Relaxed point defects in Ag3Sb2Cs3 (R-3m)

Each is one defect in a periodic cell, named by the atoms that it adds and removes. Nearby atoms may have rearranged, and its site needn't be the most stable one. Unless it was free, the lattice is the bulk crystal's, which may come from another functional.

Pd in place of one Ag atom (Ag17Cs18PdSb12, charge +1), relaxed in r2SCAN+rVV10:
48
Lattice="-3.3017 -9.5311 7.6714 -9.905 1.9062 7.6714 -9.905 -1.9062 -7.6714" pbc="T T T"
Cs -9.801 -1.936 -5.799
Sb -9.903 -1.969 -2.013
Cs -9.884 -5.787 -1.945
Sb -16.515 -1.726 -1.262
Ag -14.509 -3.047 -0.121
Ag -11.644 -8.458 -0.012
Ag -13.148 -5.727 0.016
Ag -6.611 -5.736 0.012
Ag -11.49 -2.88 -0.041
Ag -4.952 -2.852 -0.022
Ag -8.288 -2.845 -0.024
Ag -9.875 -0.124 -0.023
Sb -9.893 -9.478 1.808
Cs -16.462 -5.655 1.932
Sb -6.623 -3.776 1.879
Cs -13.272 0.015 1.921
Sb -16.47 -9.536 1.954
Cs -9.831 -5.751 2.02
Sb -13.04 -3.849 1.965
Cs -6.537 -0.006 2.23
Cs -3.153 -1.953 3.729
Cs -9.987 -1.908 3.735
Cs -19.761 -7.539 3.779
Cs -13.232 -7.666 3.903
Cs -16.489 -1.951 3.918
Cs -6.601 -7.625 3.959
Cs -9.92 -9.551 5.722
Cs -16.501 -9.541 5.682
Sb -16.402 -5.697 5.726
Sb -3.401 -5.667 5.735
Cs -13.117 -3.811 5.729
Cs -6.633 -3.667 5.651
Sb -13.202 0.022 5.749
Sb -9.829 -5.751 5.76
Pd -19.825 -8.858 7.261
Ag -14.79 -6.736 7.63
Ag -18.058 -6.583 7.638
Ag -8.596 -1.14 7.589
Ag -6.59 -9.498 7.666
Ag -11.453 -6.678 7.71
Ag -8.204 -6.692 7.699
Ag -4.995 -6.664 7.666
Ag -9.904 -3.897 7.712
Ag -11.59 -0.956 7.671
Sb -13.148 -7.719 9.531
Cs -13.32 -3.91 9.641
Sb -10.049 -2.005 9.651
Cs -13.2 -7.594 13.307

Pd in place of one Ag atom (Ag17Cs18PdSb12, charge +3), relaxed in r2SCAN+rVV10:
48
Lattice="-3.3017 -9.5311 7.6714 -9.905 1.9062 7.6714 -9.905 -1.9062 -7.6714" pbc="T T T"
Cs -10.042 -1.943 -5.69
Cs -13.24 -3.873 -3.675
Cs -9.87 -5.756 -2.15
Sb -9.803 -1.933 -1.97
Sb -16.513 -1.738 -1.91
Ag -11.538 -8.845 -0.169
Ag -6.6 -5.307 -0.109
Ag -14.801 -8.574 -0.012
Ag -9.82 -0.084 0.018
Ag -11.315 -2.76 0.069
Ag -8.247 -2.816 0.07
Ag -5.001 -2.836 0.054
Ag -13.171 -6.126 0.16
Ag -18.002 -2.525 0.225
Ag -15.126 -2.437 0.305
Sb -13.247 -3.84 1.549
Cs -9.865 -5.796 1.819
Sb -9.966 -9.658 1.904
Cs -6.451 0 1.974
Cs -13.117 0.094 1.961
Sb -6.619 -3.721 2.057
Cs -16.546 -5.656 2.304
Cs -13.125 -7.701 3.785
Cs -6.627 -7.553 3.855
Cs -9.827 -1.943 3.896
Cs -16.513 -1.743 3.873
Cs -13.205 -3.778 5.528
Sb -9.91 -5.745 5.614
Cs -16.419 -9.549 5.654
Cs -9.929 -9.47 5.707
Sb -3.254 -5.825 5.675
Sb -13.369 0.034 5.729
Cs -6.572 -3.726 5.94
Sb -16.491 -5.723 6.261
Ag -18.494 -7.052 7.368
Ag -14.457 -6.879 7.528
Pd -19.929 -9.496 7.644
Ag -6.654 -9.465 7.642
Ag -11.494 -6.681 7.608
Ag -8.298 -6.613 7.643
Ag -9.928 -4.114 7.747
Ag -11.866 -0.849 7.759
Sb -9.946 -1.931 9.286
Sb -6.605 -7.517 9.532
Sb -13.005 -7.713 9.616
Cs -13.269 -3.856 9.553
Cs -9.99 -5.784 11.425
Cs -13.332 -7.743 13.365

Pd in place of one Ag atom (Ag17Cs18PdSb12, charge +2, atomic moments summing to 0.6 μB), relaxed in r2SCAN+rVV10:
48
Lattice="-3.3017 -9.5311 7.6714 -9.905 1.9062 7.6714 -9.905 -1.9062 -7.6714" pbc="T T T"
Cs -10.019 -1.987 -5.617
Cs -13.303 -3.825 -3.702
Cs -9.841 -5.702 -2.241
Sb -13.13 -7.601 -1.937
Sb -16.432 -1.764 -1.918
Sb -9.926 -1.95 -1.831
Ag -11.531 -8.808 -0.154
Ag -6.59 -5.345 -0.059
Ag -11.681 -2.931 -0.051
Ag -14.718 -8.492 0.04
Ag -13.211 -5.713 -0.014
Ag -3.355 -0.053 -0.001
Pd -16.522 -0.002 -0.007
Ag -8.23 -2.844 0.06
Ag -4.951 -2.828 0.061
Ag -14.901 -2.616 0.158
Ag -17.844 -2.52 0.268
Cs -9.855 -5.787 1.774
Sb -9.995 -9.682 1.91
Sb -13.279 -3.83 1.915
Cs -13.146 0.095 1.91
Cs -6.517 0.043 1.976
Sb -6.584 -3.69 2.057
Cs -16.558 -5.737 2.257
Cs -13.106 -7.633 3.695
Cs -9.933 -1.955 3.789
Cs -16.417 -1.817 3.826
Cs -6.578 -7.575 3.92
Cs -16.405 -9.468 5.6
Sb -9.932 -5.839 5.602
Cs -9.976 -9.574 5.696
Cs -13.207 -3.834 5.694
Sb -13.334 -0.002 5.686
Cs -6.654 -3.745 5.901
Sb -16.544 -5.692 6.178
Ag -18.497 -7.027 7.391
Ag -14.58 -6.795 7.617
Ag -11.543 -6.712 7.61
Ag -8.3 -6.675 7.611
Ag -13.146 -9.501 7.676
Ag -9.921 -4.181 7.721
Ag -11.815 -0.852 7.723
Sb -9.87 -1.95 9.193
Sb -6.581 -7.574 9.475
Cs -13.22 -3.802 9.629
Sb -13.063 -7.644 9.656
Cs -10 -5.794 11.5
Cs -13.269 -7.711 13.428

Pd in place of one Ag atom (Ag47Cs48PdSb32, charge -1), relaxed in r2SCAN+rVV10:
128
Lattice="13.2066 -7.6248 -7.6714 0 15.2497 -7.6714 13.2066 7.6248 7.6714" pbc="T T T"
Cs 13.253 7.623 -13.399
Sb 16.498 9.499 -13.414
Cs 9.939 5.728 -11.525
Cs 6.577 11.458 -11.477
Cs 13.219 3.813 -9.663
Cs 9.904 9.526 -9.659
Cs 16.506 9.516 -9.665
Sb 9.913 1.905 -9.587
Sb 16.502 1.889 -9.583
Sb 6.601 7.63 -9.583
Sb 13.197 7.619 -9.575
Sb 19.816 7.62 -9.575
Sb 9.9 13.336 -9.582
Sb 16.507 13.335 -9.575
Ag 11.565 -4.77 -7.675
Ag 13.207 -1.931 -7.673
Ag 14.855 0.935 -7.672
Ag 11.561 0.954 -7.671
Ag 9.902 3.809 -7.673
Ag 16.503 3.806 -7.678
Ag 8.244 6.666 -7.673
Ag 11.546 6.667 -7.667
Ag 14.854 6.667 -7.671
Ag 18.158 6.667 -7.67
Ag 6.605 9.545 -7.672
Ag 13.198 9.528 -7.666
Ag 19.814 9.529 -7.666
Ag 8.246 12.39 -7.669
Ag 11.555 12.389 -7.674
Ag 14.855 12.387 -7.666
Ag 18.159 12.387 -7.666
Ag 21.461 12.392 -7.673
Ag 9.89 15.244 -7.673
Ag 16.504 15.247 -7.671
Ag 23.12 15.246 -7.671
Ag 1.699 12.458 -7.625
Ag 4.897 12.46 -7.624
Sb 13.204 -0.012 -5.763
Sb 9.892 5.713 -5.759
Sb 16.506 5.711 -5.76
Sb 6.598 11.446 -5.759
Sb 13.202 11.441 -5.755
Sb 19.812 11.441 -5.756
Cs 9.903 -1.908 -5.686
Cs 16.509 -1.929 -5.693
Cs 6.585 3.806 -5.683
Cs 13.198 3.813 -5.692
Cs 19.816 3.812 -5.692
Cs 9.908 9.528 -5.688
Cs 16.509 9.538 -5.701
Cs 23.104 9.528 -5.688
Cs 3.302 9.551 -5.697
Cs 6.547 15.252 -5.73
Cs 13.209 15.258 -5.69
Cs 19.803 15.258 -5.69
Cs 3.297 13.398 -4.004
Cs 13.232 -3.847 -3.87
Cs 16.505 1.874 -3.852
Cs 9.863 13.354 -3.855
Cs 9.866 1.885 -3.823
Cs 0.008 7.619 -3.839
Cs 6.589 7.619 -3.837
Cs 13.187 7.617 -3.836
Cs 19.824 7.618 -3.838
Cs 16.505 13.368 -3.824
Cs 13.229 19.084 -3.806
Cs 3.298 1.845 -3.678
Cs 6.555 -0.009 -1.952
Cs 13.209 -0.014 -1.988
Cs 19.805 -0.015 -1.989
Cs 3.298 5.689 -1.98
Cs 9.902 5.713 -1.986
Cs 16.505 5.705 -1.971
Cs 23.107 5.713 -1.987
Cs 6.586 11.436 -1.991
Cs 13.198 11.43 -1.984
Cs 19.815 11.43 -1.984
Cs 9.903 17.153 -1.989
Cs 16.506 17.175 -1.986
Sb 3.299 -1.856 -1.902
Sb 0.005 3.797 -1.915
Sb 6.585 3.791 -1.911
Sb 13.197 3.8 -1.918
Sb 19.814 3.795 -1.919
Sb 9.891 9.524 -1.915
Sb 16.507 9.529 -1.915
Sb 13.205 15.25 -1.914
Sb 9.911 20.965 -1.91
Ag 1.71 2.766 -0.058
Ag 4.864 2.752 -0.07
Pd 3.301 0.034 -0.014
Ag 8.235 2.853 -0.002
Ag 11.547 2.85 -0.001
Ag 14.853 2.858 -0.007
Ag 18.159 2.854 -0.005
Ag 21.462 2.85 0
Ag 6.598 5.69 -0.001
Ag 13.196 5.709 -0.007
Ag 19.813 5.709 -0.012
Ag 4.944 8.556 -0.004
Ag 8.244 8.576 0.001
Ag 11.545 8.57 -0.008
Ag 14.856 8.571 -0.004
Ag 18.158 8.573 -0.004
Ag 21.467 8.572 -0.008
Ag 9.903 11.432 -0.002
Ag 16.505 11.437 0.001
Ag 8.258 14.293 0.005
Ag 11.56 14.289 -0.003
Ag 14.859 14.307 -0.005
Ag 18.153 14.307 -0.004
Ag 13.202 17.166 -0.003
Ag 11.561 20.012 0.002
Sb 9.891 1.903 1.907
Sb 16.503 1.911 1.905
Sb 23.118 1.904 1.908
Sb 6.598 7.612 1.906
Sb 13.196 7.62 1.9
Sb 19.816 7.617 1.897
Sb 9.912 13.337 1.911
Sb 16.505 13.353 1.906
Sb 13.207 19.065 1.911
Cs 9.904 5.717 1.986
Cs 16.507 5.729 1.998
Cs 13.221 11.432 1.988
Cs 6.57 3.78 3.799
Cs 9.941 9.511 3.849
Cs 13.255 7.624 5.72

Pd in place of one Ag atom (Ag47Cs48PdSb32, atomic moments summing to 0.5 μB), relaxed in r2SCAN+rVV10:
128
Lattice="13.2066 -7.6248 -7.6714 0 15.2497 -7.6714 13.2066 7.6248 7.6714" pbc="T T T"
Cs 13.291 7.601 -13.42
Sb 9.928 9.523 -13.426
Cs 9.924 5.712 -11.509
Cs 6.677 11.415 -11.496
Cs 13.205 11.432 -11.503
Cs 16.524 9.541 -9.662
Sb 9.896 1.889 -9.568
Cs 13.209 3.79 -9.624
Sb 6.619 7.62 -9.572
Sb 13.238 7.611 -9.587
Cs 9.932 9.506 -9.636
Sb 9.932 13.325 -9.572
Sb 3.302 13.465 -9.186
Ag 11.555 -4.759 -7.675
Ag 13.212 -1.902 -7.664
Ag 8.247 0.938 -7.659
Ag 11.558 0.941 -7.665
Ag 14.866 0.955 -7.673
Ag 9.914 3.796 -7.663
Ag 16.524 3.801 -7.664
Ag 4.97 6.68 -7.655
Ag 8.279 6.674 -7.66
Ag 11.591 6.653 -7.672
Ag 14.886 6.661 -7.668
Ag 18.173 6.665 -7.669
Ag 13.249 9.518 -7.67
Ag 19.805 9.526 -7.679
Ag 5.172 12.265 -7.695
Ag 11.585 12.37 -7.66
Ag 14.889 12.392 -7.664
Ag 18.17 12.397 -7.672
Ag 21.472 12.382 -7.668
Ag 9.91 15.231 -7.66
Ag 23.129 15.243 -7.667
Ag 6.655 9.502 -7.64
Ag 8.314 12.375 -7.635
Ag 24.749 12.374 -7.647
Sb 16.508 -5.655 -5.773
Sb 13.221 0.008 -5.755
Sb 9.935 5.707 -5.761
Sb 13.249 11.429 -5.756
Sb 19.81 11.436 -5.763
Sb 9.895 17.138 -5.751
Cs 9.918 -1.904 -5.685
Cs 16.516 -1.899 -5.684
Sb 6.602 -0.017 -5.74
Cs 6.615 3.809 -5.689
Cs 13.224 3.811 -5.666
Cs 19.823 3.805 -5.67
Sb 3.324 5.727 -5.745
Sb 16.529 5.709 -5.749
Cs 9.984 9.501 -5.673
Cs 16.529 9.528 -5.679
Cs 23.062 9.496 -5.673
Cs 3.315 9.57 -5.692
Sb 6.725 11.373 -5.689
Sb 26.316 11.368 -5.68
Cs 6.526 15.23 -5.745
Cs 13.215 15.251 -5.682
Cs 19.819 15.256 -5.683
Sb 16.518 17.17 -5.733
Cs 3.308 13.325 -3.879
Cs 9.917 1.9 -3.819
Cs 16.523 1.915 -3.82
Cs 3.318 1.964 -3.762
Cs 6.631 7.612 -3.828
Cs 13.249 7.607 -3.816
Cs 19.796 7.607 -3.818
Cs 26.408 7.614 -3.831
Cs 9.911 13.342 -3.835
Cs 16.522 13.347 -3.812
Cs 13.162 19.045 -3.834
Cs 6.629 19.057 -3.832
Cs 6.592 -0.001 -1.966
Cs 13.215 -0.016 -1.97
Cs 19.829 -0.009 -1.972
Cs 3.309 5.706 -1.974
Cs 9.936 5.709 -1.983
Cs 23.087 5.717 -1.984
Cs 6.623 11.42 -1.957
Cs 13.222 11.436 -1.979
Cs 19.82 11.44 -1.981
Cs 9.915 17.137 -1.967
Cs 16.523 17.234 -1.968
Sb 16.525 -1.888 -1.906
Sb 6.657 3.834 -1.931
Sb 13.218 3.793 -1.892
Sb 19.813 3.799 -1.897
Sb 26.37 3.85 -1.932
Cs 16.515 5.706 -1.931
Sb 3.316 9.524 -1.911
Sb 9.935 9.511 -1.899
Sb 16.524 9.529 -1.893
Sb 6.611 15.24 -1.919
Sb 13.237 15.243 -1.9
Sb 9.922 20.958 -1.906
Pd 3.303 0.51 -0.268
Ag 1.627 2.865 -0.056
Ag 4.976 2.856 -0.061
Ag 16.521 0.017 0.012
Ag 11.553 2.842 0.009
Ag 8.267 2.854 -0.001
Ag 14.872 2.871 0.027
Ag 18.163 2.87 0.023
Ag 21.477 2.853 0.006
Ag 6.61 5.708 0.008
Ag 13.242 5.699 0.022
Ag 19.8 5.704 0.019
Ag 4.966 8.573 0
Ag 8.271 8.563 0.002
Ag 11.589 8.557 0.007
Ag 14.891 8.556 0.023
Ag 18.16 8.561 0.021
Ag 9.925 11.417 0.008
Ag 16.53 11.438 0.017
Ag 8.257 14.277 -0.005
Ag 11.571 14.295 0.007
Ag 14.891 14.305 0.012
Ag 13.199 17.122 0.036
Ag 14.627 19.879 -0.045
Sb 6.614 7.621 1.913
Sb 13.232 7.609 1.927
Sb 9.912 13.33 1.906
Cs 9.91 5.716 1.984
Cs 13.229 11.437 1.98
Cs 16.523 5.727 2.181
Cs 9.915 9.531 3.842
Cs 13.236 7.646 5.696
